Relaxed structures: Pnma ZrPtGe(001) on Pm-3m TmIn3(100)

5 cells of ZrPtGe(001) on 6 of TmIn3(100), with [100] along [011]; the film is strained by −2.8% and −3.5% in the plane and +3.0% along its normal. The learned potential PET-MAD placed the film on the substrate, for up to three pairs of terminations. DFT then relaxed up to 6 Å on each side of the interface, with the rest of the substrate held and the rest of the film rigid, and the same atoms of each slab alone.

The interface (30 Ge, 54 In, 30 Pt, 18 Tm and 30 Zr atoms), relaxed in r2SCAN+rVV10:
162
Lattice="4.5543 4.5543 0 -13.6629 13.6629 0 0 0 38.4" pbc="T T F"
In 0.006 2.274 7.059
In -2.274 4.551 7.058
In 2.28 4.551 7.058
In -4.548 6.828 7.059
In 0.006 6.828 7.059
In -6.828 9.106 7.058
In -2.274 9.106 7.058
In -9.102 11.382 7.059
In -4.548 11.382 7.059
In -11.383 13.66 7.058
In -6.828 13.66 7.058
In -9.102 15.936 7.059
In -2.277 2.278 9.407
In 2.277 2.278 9.407
In -6.831 6.832 9.407
In -2.277 6.832 9.407
In -11.386 11.387 9.407
In -6.831 11.387 9.407
Tm 0 4.553 9.546
Tm 4.555 4.553 9.546
Tm -4.554 9.107 9.546
Tm 0 9.107 9.546
Tm -9.108 13.661 9.546
Tm -4.554 13.661 9.546
In 0 2.277 11.812
In -2.277 4.554 11.812
In 2.277 4.554 11.812
In -4.554 6.831 11.812
In 0 6.831 11.812
In -6.831 9.109 11.812
In -2.277 9.109 11.812
In -9.109 11.386 11.812
In -4.554 11.386 11.812
In -11.386 13.663 11.812
In -6.831 13.663 11.812
In -9.109 15.94 11.812
In -2.29 2.293 14.031
Tm -9.105 18.196 14.044
Tm -0.02 4.582 14.092
In -6.832 6.837 14.142
In -2.295 6.839 14.128
Tm -4.565 9.13 14.094
Tm -0.01 9.101 14.1
In -11.367 11.369 14.078
In -6.835 11.37 14.101
Tm -9.064 13.63 14.086
Tm -4.584 13.64 14.121
In -11.392 15.916 14.129
In -0.11 2.24 16.288
In 2.305 4.588 16.282
In -11.36 13.564 16.337
In -9.09 15.902 16.325
In -2.289 4.562 16.388
In -4.562 6.879 16.402
In -2.309 9.068 16.424
In -6.799 9.173 16.421
In -9.085 11.411 16.43
In 0.095 6.885 16.463
In -4.546 11.354 16.482
In -6.85 13.711 16.537
In 2.139 2.256 18.255
Tm 0.17 4.453 18.543
In -6.736 7.04 18.578
Tm -9.091 18.133 18.606
Tm -4.69 4.707 18.701
In -2.102 6.56 18.681
Tm -9.046 9.057 18.72
In -11.229 11.398 18.726
In -6.975 11.496 18.765
In -2.3 2.315 18.884
Tm -9.337 14.036 18.986
Tm -4.295 9.075 19.066
Pt -9.084 11.702 20.605
Pt -1.516 4.225 20.705
Pt -3.824 6.571 20.739
Pt -6.794 9.504 20.658
Pt -12.055 14.832 20.67
Ge -10.298 16.655 20.921
Ge -2.072 8.453 20.978
Ge -4.871 11.239 20.956
Ge 0.528 5.728 21.135
Ge -7.529 13.806 21.12
Zr 3.295 5.735 21.502
Zr -2.105 11.172 21.459
Zr -7.583 16.629 21.456
Zr 0.539 8.369 21.79
Zr -4.936 13.811 21.854
Zr 1.087 3.429 22.597
Zr -4.377 8.923 22.627
Zr -9.849 14.384 22.628
Zr -1.712 6.201 22.741
Zr -7.12 11.575 22.727
Ge -7.062 8.895 23.146
Ge -9.843 11.71 23.113
Ge -12.569 14.401 23.1
Ge -1.598 3.471 23.166
Ge -4.396 6.233 23.179
Pt -4.299 11.662 23.544
Pt -9.774 17.183 23.477
Pt 1.151 6.229 23.603
Pt -1.622 9.006 23.551
Pt -7.078 14.47 23.588
Pt -0.692 1.653 24.64
Pt -3.43 4.404 24.641
Pt -8.899 9.879 24.639
Pt -11.638 12.618 24.633
Pt -6.172 7.135 24.663
Ge 2.091 4.413 25.048
Ge -0.658 7.195 25.086
Ge -3.405 9.893 25.091
Ge -6.109 12.648 25.073
Ge -8.879 15.397 25.063
Zr -0.601 4.495 25.53
Zr -3.339 7.221 25.541
Zr -6.084 9.961 25.529
Zr -8.806 12.691 25.517
Zr -11.551 15.413 25.495
Zr 1.681 6.786 26.628
Zr -1.051 9.518 26.628
Zr -3.784 12.251 26.628
Zr -6.516 14.983 26.628
Zr -9.249 17.716 26.628
Ge -0.206 2.163 27.111
Ge -2.939 4.895 27.111
Ge -5.672 7.628 27.111
Ge -8.404 10.361 27.111
Ge -11.137 13.093 27.111
Pt 1.561 3.933 27.509
Pt -1.171 6.665 27.509
Pt -3.904 9.398 27.509
Pt -6.636 12.13 27.509
Pt -9.369 14.863 27.509
Pt -1.149 3.953 28.633
Pt -3.882 6.686 28.633
Pt -6.615 9.418 28.633
Pt -9.347 12.151 28.633
Pt -12.08 14.883 28.633
Ge 0.624 5.729 28.935
Ge -2.108 8.461 28.935
Ge -4.841 11.194 28.935
Ge -7.573 13.927 28.935
Ge -10.306 16.659 28.935
Zr -1.183 1.19 29.594
Zr -3.916 3.923 29.594
Zr -6.649 6.655 29.594
Zr -9.381 9.388 29.594
Zr -12.114 12.12 29.594
Zr 1.041 3.414 30.572
Zr -1.692 6.147 30.572
Zr -4.424 8.879 30.572
Zr -7.157 11.612 30.572
Zr -9.889 14.345 30.572
Ge -1.612 3.497 31.262
Ge -4.345 6.229 31.262
Pt 1.158 6.257 31.275
Ge -7.077 8.962 31.262
Pt -1.574 8.99 31.275
Ge -9.81 11.694 31.262
Pt -4.307 11.722 31.275
Ge -12.542 14.427 31.262
Pt -7.039 14.455 31.275
Pt -9.772 17.187 31.275

The strained slab of Pnma ZrPtGe(001) alone (30 Ge, 30 Pt and 30 Zr atoms), relaxed in r2SCAN+rVV10:
90
Lattice="4.5543 4.5543 0 -13.6629 13.6629 0 0 0 24" pbc="T T F"
Pt -1.13 3.966 6.823
Ge 0.673 5.768 6.816
Pt -3.863 6.698 6.823
Ge -2.06 8.501 6.816
Pt -6.595 9.431 6.823
Ge -4.793 11.234 6.816
Pt -9.328 12.163 6.823
Ge -7.525 13.966 6.816
Pt -12.06 14.896 6.823
Ge -10.258 16.699 6.816
Zr 3.347 5.71 7.509
Zr 0.614 8.443 7.509
Zr -2.118 11.175 7.509
Zr -4.851 13.908 7.509
Zr -7.583 16.64 7.509
Zr 1.106 3.47 8.512
Zr -1.626 6.202 8.512
Zr -4.359 8.935 8.512
Zr -7.091 11.667 8.512
Zr -9.824 14.4 8.512
Ge -1.643 3.453 9.154
Ge -4.376 6.185 9.154
Ge -7.108 8.918 9.154
Ge -9.841 11.65 9.154
Ge -12.573 14.383 9.154
Pt 1.124 6.22 9.419
Pt -1.608 8.953 9.419
Pt -4.341 11.685 9.419
Pt -7.073 14.418 9.419
Pt -9.806 17.15 9.419
Pt -0.716 1.648 10.553
Pt -3.448 4.38 10.553
Pt -6.181 7.113 10.553
Pt -8.913 9.845 10.553
Pt -11.646 12.578 10.553
Ge 2.07 4.433 10.972
Ge -0.662 7.166 10.972
Ge -3.395 9.898 10.972
Ge -6.127 12.631 10.972
Ge -8.86 15.363 10.972
Zr -0.601 4.494 11.45
Zr -3.334 7.226 11.45
Zr -8.799 12.691 11.45
Zr -11.532 15.424 11.45
Zr -6.067 9.959 11.45
Zr 1.678 6.774 12.544
Zr -1.054 9.507 12.544
Zr -3.787 12.24 12.544
Zr -6.519 14.972 12.544
Zr -9.252 17.705 12.544
Ge -0.209 2.152 13.027
Ge -2.942 4.884 13.027
Ge -5.675 7.617 13.027
Ge -8.407 10.349 13.027
Ge -11.14 13.082 13.027
Pt 1.558 3.921 13.425
Pt -1.174 6.654 13.425
Pt -3.907 9.386 13.425
Pt -6.639 12.119 13.425
Pt -9.372 14.852 13.425
Pt -1.152 3.942 14.549
Pt -3.885 6.675 14.549
Pt -6.618 9.407 14.549
Pt -9.35 12.14 14.549
Pt -12.083 14.872 14.549
Ge 0.621 5.718 14.851
Ge -2.111 8.45 14.851
Ge -4.844 11.183 14.851
Ge -7.576 13.915 14.851
Ge -10.309 16.648 14.851
Zr 3.368 5.733 15.51
Zr 0.635 8.466 15.51
Zr -2.097 11.198 15.51
Zr -4.83 13.931 15.51
Zr -7.562 16.663 15.51
Zr 1.038 3.403 16.488
Zr -1.695 6.136 16.488
Zr -4.427 8.868 16.488
Zr -7.16 11.601 16.488
Zr -9.892 14.333 16.488
Ge -1.615 3.486 17.178
Ge -4.348 6.218 17.178
Pt 1.155 6.246 17.191
Ge -7.08 8.951 17.178
Pt -1.577 8.979 17.191
Ge -9.813 11.683 17.178
Pt -4.31 11.711 17.191
Ge -12.545 14.416 17.178
Pt -7.042 14.444 17.191
Pt -9.775 17.176 17.191

The interface (30 Ge, 54 In, 30 Pt, 18 Tm and 30 Zr atoms), relaxed in r2SCAN+rVV10:
162
Lattice="4.5543 4.5543 0 -13.6629 13.6629 0 0 0 38.4" pbc="T T F"
In 0.006 2.274 6.859
In -2.274 4.551 6.858
In 2.28 4.551 6.858
In -4.548 6.828 6.859
In 0.006 6.828 6.859
In -6.828 9.106 6.858
In -2.274 9.106 6.858
In -9.102 11.382 6.859
In -4.548 11.382 6.859
In -11.383 13.66 6.858
In -6.828 13.66 6.858
In -9.102 15.936 6.859
In -2.277 2.278 9.207
In 2.277 2.278 9.207
In -6.831 6.832 9.207
In -2.277 6.832 9.207
In -11.386 11.387 9.207
In -6.831 11.387 9.207
Tm 0 4.553 9.346
Tm 4.555 4.553 9.346
Tm -4.554 9.107 9.346
Tm 0 9.107 9.346
Tm -9.108 13.661 9.346
Tm -4.554 13.661 9.346
In 0 2.277 11.611
In -2.277 4.554 11.611
In 2.277 4.554 11.611
In -4.554 6.831 11.611
In 0 6.831 11.611
In -6.831 9.109 11.611
In -2.277 9.109 11.611
In -9.109 11.386 11.611
In -4.554 11.386 11.611
In -11.386 13.663 11.611
In -6.831 13.663 11.611
In -9.109 15.94 11.611
In 2.243 2.242 13.842
Tm 4.532 4.531 13.821
Tm -0.011 4.561 13.841
Tm -9.102 13.65 13.841
In -2.289 6.85 13.893
In 2.238 6.846 13.898
Tm -4.518 9.144 13.942
In -6.812 11.373 13.893
In -6.816 15.899 13.897
Tm -0.013 9.104 13.954
Tm -4.558 13.649 13.954
In -6.815 6.847 14.063
In 2.233 4.494 16.048
In -9.169 15.893 16.048
In -0.091 2.209 16.093
In -11.453 13.568 16.093
In -2.164 4.626 16.16
In -9.036 11.495 16.16
In -0.012 6.782 16.274
In -4.466 6.915 16.267
In -6.745 9.194 16.267
In -6.879 13.648 16.274
In -2.242 9.078 16.371
In -4.582 11.419 16.371
In -11.574 15.747 18.061
In 2.333 6.694 18.297
In -6.968 15.99 18.299
Tm -4.307 4.533 18.428
Tm -9.127 9.353 18.428
Tm 4.278 4.276 18.502
In -6.706 6.952 18.518
Tm 0.32 4.356 18.646
Tm -9.305 13.973 18.642
Tm -4.401 9.256 18.92
In -1.772 6.781 19.262
In -6.877 11.885 19.261
Pt -4.419 6.65 20.108
Pt -7.008 9.237 20.108
Pt -1.902 3.935 20.164
Pt -9.725 11.754 20.164
Pt -12.553 14.766 20.345
Pt 2.701 5.507 20.841
Pt -8.15 16.361 20.844
Pt -0.067 8.296 21.14
Pt -2.72 10.938 21.116
Pt -5.36 13.589 21.141
Ge -0.063 2.875 21.42
Ge -10.781 13.595 21.421
Zr -10.769 16.552 21.577
Ge -2.801 5.558 21.683
Ge -5.432 8.225 21.68
Ge -8.099 10.856 21.683
Zr -0.018 5.611 21.921
Zr -8.044 13.64 21.919
Zr -2.708 8.261 21.994
Zr -5.396 10.949 21.994
Zr -13.177 14.143 23.032
Zr -2.298 3.185 23.103
Zr -5.056 5.923 23.146
Zr -7.734 8.602 23.147
Zr -10.472 11.358 23.104
Ge 2.336 5.048 23.448
Ge -8.609 15.993 23.448
Ge -0.413 7.778 23.633
Ge -3.149 10.508 23.612
Ge -5.879 13.243 23.633
Pt 0.571 3.289 23.844
Pt -10.368 14.228 23.844
Pt -2.177 6.002 24.061
Pt -4.9 8.757 24.067
Pt -7.655 11.48 24.061
Pt -10.387 16.933 25.026
Pt 0.553 5.946 25.051
Pt -2.216 8.703 25.081
Pt -4.954 11.441 25.081
Pt -7.711 14.21 25.051
Ge -12.157 15.163 25.425
Ge -1.216 4.177 25.466
Ge -3.993 6.928 25.504
Ge -6.729 9.664 25.504
Ge -9.479 12.441 25.467
Zr -1.198 1.527 25.944
Zr -3.93 4.26 25.944
Zr -6.663 6.992 25.944
Zr -9.395 9.725 25.944
Zr -12.128 12.458 25.944
Zr 1.057 3.785 27.067
Zr -1.676 6.518 27.067
Zr -4.408 9.25 27.067
Zr -7.141 11.983 27.067
Zr -9.873 14.716 27.067
Ge 1.011 6.471 27.488
Ge -1.721 9.204 27.488
Ge -4.454 11.936 27.488
Ge -7.187 14.669 27.488
Ge -9.919 17.401 27.488
Pt -1.74 3.721 27.942
Pt -4.472 6.454 27.942
Pt -7.205 9.186 27.942
Pt -9.937 11.919 27.942
Pt -12.67 14.652 27.942
Pt 2.848 5.576 28.901
Pt 0.115 8.308 28.901
Pt -2.617 11.041 28.901
Pt -5.35 13.774 28.901
Pt -8.082 16.506 28.901
Ge 0.098 2.826 29.578
Ge -2.635 5.559 29.578
Ge -5.368 8.291 29.578
Ge -8.1 11.024 29.578
Ge -10.833 13.756 29.578
Zr 2.779 2.776 29.935
Zr 0.047 5.509 29.935
Zr -2.686 8.242 29.935
Zr -5.419 10.974 29.935
Zr -8.151 13.707 29.935
Zr 0.368 0.368 30.794
Zr -2.365 3.1 30.794
Zr -5.097 5.833 30.794
Zr -7.83 8.565 30.794
Zr -10.562 11.298 30.794
Ge 2.325 5.054 31.46
Ge -0.408 7.787 31.46
Ge -3.14 10.52 31.46
Ge -5.873 13.252 31.46
Ge -8.605 15.985 31.46

The strained slab of Pnma ZrPtGe(001) alone (30 Ge, 30 Pt and 30 Zr atoms), relaxed in r2SCAN+rVV10:
90
Lattice="4.5543 4.5543 0 -13.6629 13.6629 0 0 0 25.6" pbc="T T F"
Ge -4.392 9.267 6.614
Pt -1.97 3.498 7.288
Pt -10.159 11.684 7.287
Pt -12.901 14.408 7.328
Pt -4.781 6.928 7.387
Pt -6.731 8.877 7.385
Ge -2.719 5.697 7.776
Ge -7.961 10.939 7.776
Ge -10.623 13.952 7.848
Ge 0.293 3.019 7.857
Pt -2.857 10.807 7.964
Pt -0.02 8.381 8.138
Pt -5.268 13.626 8.137
Pt 2.684 5.512 8.155
Pt -8.139 16.328 8.156
Zr -0.057 5.601 8.734
Zr -8.053 13.6 8.743
Zr -2.776 8.23 8.843
Zr -5.429 10.874 8.846
Zr -10.834 16.484 8.794
Zr -2.279 3.188 9.901
Zr -5.032 6.021 9.909
Zr -7.634 8.621 9.909
Zr -10.472 11.381 9.901
Zr -13.204 14.111 9.909
Ge 2.248 5.016 10.508
Ge -0.47 7.793 10.487
Ge -3.156 10.498 10.48
Ge -5.861 13.187 10.486
Ge -8.642 15.906 10.511
Pt 0.456 3.203 10.606
Pt -2.27 5.942 10.607
Pt -7.713 11.383 10.609
Pt -10.45 14.114 10.61
Pt -4.927 8.728 10.831
Pt 0.494 6 11.915
Pt -2.209 8.736 11.943
Pt -4.919 11.447 11.943
Pt -7.654 14.15 11.915
Pt -10.415 16.906 11.911
Ge -1.237 4.225 12.309
Ge -3.947 6.934 12.338
Ge -6.72 9.708 12.338
Ge -9.429 12.418 12.309
Ge -12.164 15.154 12.305
Zr -1.188 1.535 12.806
Zr -3.921 4.267 12.806
Zr -6.653 7 12.806
Zr -9.386 9.732 12.806
Zr -12.119 12.465 12.806
Zr 1.066 3.793 13.93
Zr -1.666 6.525 13.93
Zr -4.399 9.258 13.93
Zr -7.132 11.99 13.93
Zr -9.864 14.723 13.93
Ge 1.02 6.478 14.351
Ge -1.712 9.211 14.351
Ge -4.445 11.944 14.351
Ge -7.177 14.676 14.351
Ge -9.91 17.409 14.351
Pt -1.73 3.728 14.805
Pt -4.463 6.461 14.805
Pt -7.195 9.194 14.805
Pt -9.928 11.926 14.805
Pt -12.661 14.659 14.805
Pt 2.857 5.583 15.764
Pt 0.125 8.316 15.764
Pt -2.608 11.048 15.764
Pt -5.34 13.781 15.764
Pt -8.073 16.513 15.764
Ge 0.107 2.833 16.441
Ge -2.626 5.566 16.441
Ge -5.358 8.299 16.441
Ge -8.091 11.031 16.441
Ge -10.823 13.764 16.441
Zr 0.056 5.516 16.797
Zr -2.677 8.249 16.797
Zr -5.409 10.982 16.797
Zr -8.142 13.714 16.797
Zr -10.874 16.447 16.797
Zr 0.377 0.375 17.657
Zr -2.355 3.107 17.657
Zr -5.088 5.84 17.657
Zr -7.821 8.573 17.657
Zr -10.553 11.305 17.657
Ge 2.334 5.062 18.322
Ge -0.398 7.794 18.322
Ge -3.131 10.527 18.322
Ge -5.863 13.259 18.322
Ge -8.596 15.992 18.322

The interface (30 Ge, 54 In, 30 Pt, 18 Tm and 30 Zr atoms), relaxed in r2SCAN+rVV10:
162
Lattice="4.5543 4.5543 0 -13.6629 13.6629 0 0 0 38.4" pbc="T T F"
In 2.273 2.277 6.917
In -2.281 6.831 6.917
In 2.273 6.831 6.917
In -6.835 11.386 6.917
In -2.281 11.386 6.917
In -6.835 15.94 6.917
Tm -0.005 4.555 7.059
Tm 4.549 4.555 7.059
Tm -4.559 9.109 7.059
Tm -0.005 9.109 7.059
Tm -9.114 13.663 7.059
Tm -4.559 13.663 7.059
In -0.005 2.279 9.294
In -2.283 4.554 9.297
In 2.272 4.554 9.297
In -4.559 6.833 9.294
In -0.005 6.833 9.294
In -6.837 9.108 9.297
In -2.283 9.108 9.297
In -9.113 11.388 9.294
In -4.559 11.388 9.294
In -11.391 13.662 9.297
In -6.837 13.662 9.297
In -9.113 15.942 9.294
Tm 0 0 11.633
In -2.277 2.277 11.633
In 2.277 2.277 11.633
Tm -4.554 4.554 11.633
Tm 0 4.554 11.633
In -6.831 6.831 11.633
In -2.277 6.831 11.633
Tm -9.109 9.109 11.633
Tm -4.554 9.109 11.633
In -11.386 11.386 11.633
In -6.831 11.386 11.633
Tm -9.109 13.663 11.633
In -6.814 9.093 13.82
In -4.544 11.325 13.845
In -9.125 11.403 13.82
In -6.892 13.673 13.845
In -4.537 6.785 13.914
In -2.218 9.044 13.927
In -11.432 13.68 13.915
In -9.173 15.999 13.927
In 0.043 2.311 13.993
In -2.243 4.598 13.993
In 2.312 4.618 14.004
In 0.064 6.866 14.004
Tm -4.615 13.602 15.923
In -2.309 11.392 16.019
In -6.825 15.907 16.02
Tm -4.577 9.062 16.095
In -6.866 11.35 16.116
Tm -9.155 13.639 16.095
Tm 0.029 4.582 16.264
In -2.184 2.37 16.417
In -2.199 6.953 16.37
In -11.264 16.018 16.37
Tm -4.458 4.753 16.459
Tm -13.464 13.758 16.459
In -7.171 8.825 18.22
In -9.389 11.046 18.22
In 2.407 4.612 18.522
In 0.057 6.962 18.522
In -2.49 9.704 18.458
In -8.515 15.726 18.458
In -5.207 10.916 18.7
In -7.299 13.012 18.698
In -4.477 7.51 19
In -10.707 13.737 19.001
In 0.273 2.517 19.097
In -2.037 4.827 19.097
Pt -4.739 4.91 19.723
Pt -13.308 13.478 19.723
Pt 2.21 6.765 20.215
Pt -3.363 11.901 20.286
Pt -6.315 14.856 20.286
Pt 1.927 3.831 21.092
Pt -0.723 6.481 21.092
Pt -3.33 9.12 21.063
Pt -6.199 12.019 21.081
Pt -9.097 14.886 21.062
Ge -8.867 9.349 21.303
Ge -6.075 6.386 21.437
Ge -11.833 12.142 21.437
Ge -0.776 0.986 21.598
Ge -3.568 3.778 21.598
Zr -6.172 9.271 21.759
Zr -8.946 12.046 21.759
Zr -3.406 6.514 21.907
Zr -11.703 14.811 21.907
Zr -0.737 3.818 21.957
Zr 1.492 6.046 23.107
Zr -1.24 8.773 23.121
Zr -3.951 11.53 23.054
Zr -6.687 14.266 23.053
Zr -9.444 16.977 23.121
Ge -3.942 8.84 23.525
Ge -6.659 11.558 23.498
Ge -9.377 14.275 23.525
Ge 1.543 3.37 23.581
Ge -1.185 6.097 23.581
Pt -8.435 9.782 23.831
Pt -5.697 7.069 23.887
Pt -11.148 12.52 23.887
Pt -0.222 1.6 23.982
Pt -2.954 4.332 23.982
Pt -0.258 4.297 25.044
Pt -3 7.046 25.017
Pt -5.731 9.779 25.013
Pt -8.438 12.486 25.013
Pt -11.171 15.217 25.017
Ge -7.487 8.011 25.425
Ge -10.206 10.73 25.425
Ge -2.03 2.524 25.459
Ge -4.766 5.282 25.452
Ge -12.935 13.451 25.452
Zr 2.584 4.404 25.906
Zr -0.148 7.137 25.906
Zr -2.881 9.87 25.906
Zr -5.613 12.602 25.906
Zr -8.346 15.335 25.906
Zr 0.285 2.108 27.03
Zr -2.448 4.841 27.03
Zr -5.181 7.573 27.03
Zr -7.913 10.306 27.03
Zr -10.646 13.038 27.03
Ge 0.239 4.794 27.45
Ge -2.494 7.526 27.45
Ge -5.226 10.259 27.45
Ge -7.959 12.992 27.45
Ge -10.691 15.724 27.45
Pt 2.042 6.598 27.904
Pt -0.69 9.331 27.904
Pt -3.423 12.063 27.904
Pt -6.155 14.796 27.904
Pt -8.888 17.529 27.904
Pt 2.076 3.898 28.864
Pt -0.657 6.631 28.864
Pt -3.389 9.364 28.864
Pt -6.122 12.096 28.864
Pt -8.854 14.829 28.864
Ge -0.675 1.149 29.541
Ge -3.407 3.881 29.541
Ge -6.14 6.614 29.541
Ge -8.872 9.347 29.541
Ge -11.605 12.079 29.541
Zr -0.726 3.832 29.897
Zr -3.458 6.564 29.897
Zr -6.191 9.297 29.897
Zr -8.923 12.029 29.897
Zr -11.656 14.762 29.897
Zr 1.417 5.977 30.757
Zr -1.315 8.71 30.757
Zr -4.048 11.442 30.757
Zr -6.78 14.175 30.757
Zr -9.513 16.907 30.757
Ge 1.553 3.377 31.422
Ge -1.18 6.11 31.422
Ge -3.912 8.842 31.422
Ge -6.645 11.575 31.422
Ge -9.378 14.307 31.422
